Relaxed surfaces of MgV2O5 (Cmcm)

Miller indices refer to the conventional cell with roughly a = 3.7 Å, b = 10.2 Å, c = 11.2 Å. A slab's termination, or an adsorbate's site, needn't be the most stable one. Unless it was free, the lattice is the bulk crystal's, which may come from another functional.

A (010) slab with H2O added as an adsorbate (H2Mg8O41V16), relaxed in r2SCAN+U with the first 26 atoms held:
67
Lattice="7.3453 0 0 0 11.0194 0 0 0 23.7338" pbc="T T F"
O 3.662 1.145 5.962
O 7.335 1.13 5.968
O 3.662 4.377 5.968
O 7.339 4.366 5.964
Mg 0.001 8.263 7.193
Mg 3.673 8.26 7.189
V 3.659 1.041 7.534
V 7.333 1.036 7.541
V 3.661 4.47 7.54
V 7.334 4.466 7.536
O 1.837 8.261 7.64
O 5.509 8.262 7.639
O 0.001 6.432 8.001
O 3.673 6.434 8.012
O 0.001 10.089 8.014
O 3.673 10.093 7.994
O 1.825 0.836 8.26
O 5.495 0.836 8.257
O 1.823 4.668 8.26
O 5.497 4.668 8.259
O 3.66 2.754 8.519
O 7.332 2.751 8.519
V 1.836 6.532 8.694
V 5.513 6.533 8.693
V 1.842 9.992 8.692
V 5.507 9.993 8.691
Mg 1.826 2.763 9.381
Mg 5.494 2.763 9.381
O 1.818 6.907 10.269
O 5.519 6.909 10.268
O 1.854 9.602 10.265
O 5.481 9.603 10.264
O 1.741 1.398 10.936
O 5.585 1.398 10.934
O 1.933 4.101 10.984
O 5.386 4.101 10.983
Mg 1.835 8.248 11.857
Mg 5.504 8.248 11.856
V 1.805 1.02 12.507
V 5.507 1.02 12.505
V 1.862 4.463 12.562
V 5.448 4.463 12.561
O 7.342 8.246 12.714
O 3.67 8.28 12.741
O 1.85 6.338 12.991
O 5.49 6.338 12.99
O 1.834 10.167 12.978
O 5.504 10.167 12.978
O 3.657 0.891 13.11
O 7.33 0.898 13.237
O 7.329 4.566 13.182
O 3.656 4.571 13.361
O 5.479 2.723 13.549
O 1.834 2.723 13.551
V 7.342 6.519 13.681
V 3.67 6.561 13.737
V 3.668 10.012 13.666
V 7.341 9.958 13.699
Mg 7.329 2.74 13.993
Mg 3.657 2.669 14.208
O 7.339 6.597 15.256
O 3.668 6.773 15.299
O 7.337 9.843 15.272
O 3.664 10.131 15.274
H 3.662 0.631 15.798
O 3.661 1.634 15.931
H 3.654 1.808 16.873

A (010) slab with NH3 added as an adsorbate (H3Mg8NO40V16), relaxed in r2SCAN+U with the first 26 atoms held:
68
Lattice="7.3453 0 0 0 11.0194 0 0 0 23.7338" pbc="T T F"
O 3.662 1.145 5.962
O 7.335 1.13 5.968
O 3.662 4.377 5.968
O 7.339 4.366 5.964
Mg 0.001 8.263 7.193
Mg 3.673 8.26 7.189
V 3.659 1.041 7.534
V 7.333 1.036 7.541
V 3.661 4.47 7.54
V 7.334 4.466 7.536
O 1.837 8.261 7.64
O 5.509 8.262 7.639
O 0.001 6.432 8.001
O 3.673 6.434 8.012
O 0.001 10.089 8.014
O 3.673 10.093 7.994
O 1.825 0.836 8.26
O 5.495 0.836 8.257
O 1.823 4.668 8.26
O 5.497 4.668 8.259
O 3.66 2.754 8.519
O 7.332 2.751 8.519
V 1.836 6.532 8.694
V 5.513 6.533 8.693
V 1.842 9.992 8.692
V 5.507 9.993 8.691
Mg 1.819 2.745 9.38
Mg 5.5 2.745 9.38
O 1.817 6.921 10.267
O 5.52 6.922 10.266
O 1.851 9.616 10.267
O 5.485 9.617 10.266
O 1.872 4.107 10.939
O 5.449 4.108 10.939
O 1.723 1.405 10.98
O 5.598 1.405 10.979
Mg 1.83 8.275 11.859
Mg 5.507 8.275 11.858
V 1.819 4.489 12.511
V 5.49 4.489 12.511
V 1.775 1.04 12.557
V 5.533 1.041 12.556
O 3.669 8.276 12.724
O 7.341 8.256 12.734
O 1.832 6.358 12.979
O 5.504 6.358 12.978
O 1.819 10.187 12.99
O 5.518 10.188 12.99
O 3.656 0.936 13.172
O 3.656 4.604 13.213
O 7.328 4.612 13.15
O 7.328 0.931 13.343
O 1.803 2.78 13.559
O 5.508 2.781 13.559
V 7.34 6.528 13.681
V 3.668 6.557 13.697
V 3.668 10.005 13.682
V 7.341 9.968 13.734
Mg 3.655 2.762 13.951
Mg 7.328 2.821 14.218
O 7.337 6.486 15.277
O 3.666 6.636 15.275
O 7.337 9.782 15.3
O 3.665 9.933 15.259
H 7.336 4.703 16.006
N 7.322 3.683 16.173
H 0.77 3.491 16.777
H 6.507 3.511 16.752
